Relaxed surfaces of WNb3 (Cmme)

Miller indices refer to the conventional cell with roughly a = 3.3 Å, b = 4.6 Å, c = 18.7 Å. A slab's termination, or an adsorbate's site, needn't be the most stable one. Unless it was free, the lattice is the bulk crystal's, which may come from another functional.

A (001) slab (6 Nb and 2 W atoms), relaxed in r2SCAN:
8
Lattice="2.8052 0 0 -0.9211 2.6497 0 0 0 31.1064" pbc="T T F"
Nb 1.874 0.662 7.492
Nb 0.01 1.987 9.797
Nb 1.874 0.662 12.196
W 0.01 1.987 14.474
W 1.874 0.662 16.633
Nb 0.01 1.987 18.91
Nb 1.874 0.662 21.31
Nb 0.01 1.987 23.615

A (114) slab (30 Nb and 10 W atoms), relaxed in r2SCAN:
40
Lattice="2.8052 0 0 0.8791 21.5267 0 0 0 24.1637" pbc="T T F"
Nb 1.91 0.837 7.514
Nb 1.777 8.45 7.522
Nb 0.874 11.268 7.513
Nb 2.747 14.052 7.468
Nb 1.813 16.821 7.456
Nb 0.858 19.608 7.479
W 0.97 3.38 7.692
W 2.781 5.837 7.689
Nb 1.817 12.693 9.713
Nb 0.873 15.435 9.685
Nb 2.737 18.187 9.686
W 2.812 2.027 9.836
Nb 0.888 7.225 9.817
Nb 2.761 9.956 9.753
Nb 1.798 20.935 9.753
W 1.868 4.568 9.859
Nb 1.802 16.79 12.031
Nb 0.844 19.551 12.032
W 1.839 0.684 12.068
W 0.924 3.23 12.096
Nb 2.799 5.889 12.131
Nb 1.84 8.65 12.133
Nb 0.886 11.366 12.104
Nb 2.757 14.074 12.06
W 2.757 1.887 14.328
Nb 2.754 18.215 14.347
W 1.774 20.873 14.305
Nb 1.844 4.506 14.411
Nb 0.882 15.484 14.411
Nb 0.905 7.253 14.478
Nb 2.769 10.005 14.479
Nb 1.825 12.748 14.451
W 1.793 0.534 16.471
W 0.862 19.604 16.474
Nb 0.854 3.076 16.649
Nb 1.865 16.991 16.642
Nb 2.785 5.833 16.685
Nb 1.83 8.619 16.708
Nb 0.895 11.388 16.696
Nb 2.768 14.172 16.65

A (010) slab (30 Nb and 10 W atoms), relaxed in r2SCAN:
40
Lattice="3.2513 0 0 0 18.7367 0 0 0 23.9246" pbc="T T F"
Nb 0 3.289 7.412
Nb 1.626 5.794 7.434
Nb 0 8.167 7.433
Nb 1.626 10.57 7.433
Nb 0 12.943 7.434
Nb 1.626 15.448 7.412
W 1.626 1.063 7.523
W 0 17.673 7.523
Nb 0 5.773 9.626
Nb 1.626 8.164 9.635
Nb 0 10.572 9.635
Nb 1.626 12.963 9.626
W 0 1.097 9.708
Nb 1.626 3.378 9.657
Nb 0 15.359 9.657
W 1.626 17.639 9.708
W 1.626 1.095 11.962
Nb 0 3.391 11.962
Nb 1.626 5.787 11.962
Nb 0 8.176 11.962
Nb 1.626 10.561 11.962
Nb 0 12.949 11.962
Nb 1.626 15.346 11.962
W 0 17.641 11.962
W 0 1.097 14.217
W 1.626 17.639 14.217
Nb 1.626 3.378 14.268
Nb 0 5.773 14.299
Nb 1.626 8.164 14.29
Nb 0 10.572 14.29
Nb 1.626 12.963 14.299
Nb 0 15.359 14.268
W 1.626 1.063 16.401
W 0 17.673 16.401
Nb 0 3.289 16.513
Nb 1.626 5.794 16.491
Nb 0 8.167 16.492
Nb 1.626 10.57 16.492
Nb 0 12.943 16.491
Nb 1.626 15.448 16.513

A (113) slab (30 Nb and 10 W atoms), relaxed in r2SCAN:
40
Lattice="2.8052 0 0 -0.042 20.3532 0 0 0 26.5997" pbc="T T F"
Nb 1.849 17.054 7.734
W 0.912 19.554 7.706
Nb 2.738 14.357 8.008
Nb 0.885 11.649 8.294
Nb 1.806 8.928 8.599
Nb 2.782 6.169 8.899
Nb 0.887 3.348 9.13
W 1.915 0.765 9.555
W 0.025 18.573 9.89
Nb 0.912 15.971 10.139
Nb 1.828 13.265 10.388
Nb 2.763 10.545 10.677
Nb 0.917 7.81 10.953
Nb 1.885 5.07 11.234
Nb 0.023 2.361 11.568
W 0.93 20.062 11.949
W 1.849 17.524 12.285
Nb 2.766 14.895 12.573
Nb 0.894 12.17 12.871
Nb 1.858 9.459 13.16
Nb 0.026 6.754 13.439
Nb 0.99 4.043 13.729
Nb 1.924 1.318 14.027
W -0.007 19.043 14.315
W 0.912 16.505 14.651
Nb 1.861 13.853 15.032
Nb 0 11.143 15.366
Nb 0.967 8.404 15.647
Nb 1.926 5.669 15.922
Nb 0.057 2.949 16.212
Nb 0.972 0.243 16.46
W 1.817 17.994 16.71
W -0.031 15.449 17.045
Nb 0.997 12.866 17.47
Nb 1.907 10.045 17.701
Nb 0.078 7.286 18.001
Nb 0.999 4.565 18.306
Nb 1.951 1.857 18.592
W 0.93 17.013 18.894
Nb -0.007 19.513 18.866
